Relaxed crystal structures

Ti3S (Cmcm), no spin, relaxed in r2SCAN:
{"group": "Cmcm", "cell": {"a": 3.343, "b": 9.342, "c": 7.686}, "sites": [["Ti", "4c", 0, 0.0549, 0.25], ["Ti", "8f", 0, 0.3605, 0.0453], ["S", "4c", 0, 0.7654, 0.25]]}

Ti3Br (Cmcm), no spin, relaxed in r2SCAN:
{"group": "Cmcm", "cell": {"a": 3.354, "b": 9.579, "c": 8.25}, "sites": [["Ti", "4c", 0, 0.0498, 0.25], ["Ti", "8f", 0, 0.3663, 0.0429], ["Br", "4c", 0, 0.7674, 0.25]]}

Ti3Cl (Cmcm), no spin, relaxed in r2SCAN:
{"group": "Cmcm", "cell": {"a": 3.283, "b": 9.424, "c": 7.865}, "sites": [["Ti", "4c", 0, 0.0477, 0.25], ["Ti", "8f", 0, 0.3599, 0.0499], ["Cl", "4c", 0, 0.7626, 0.25]]}
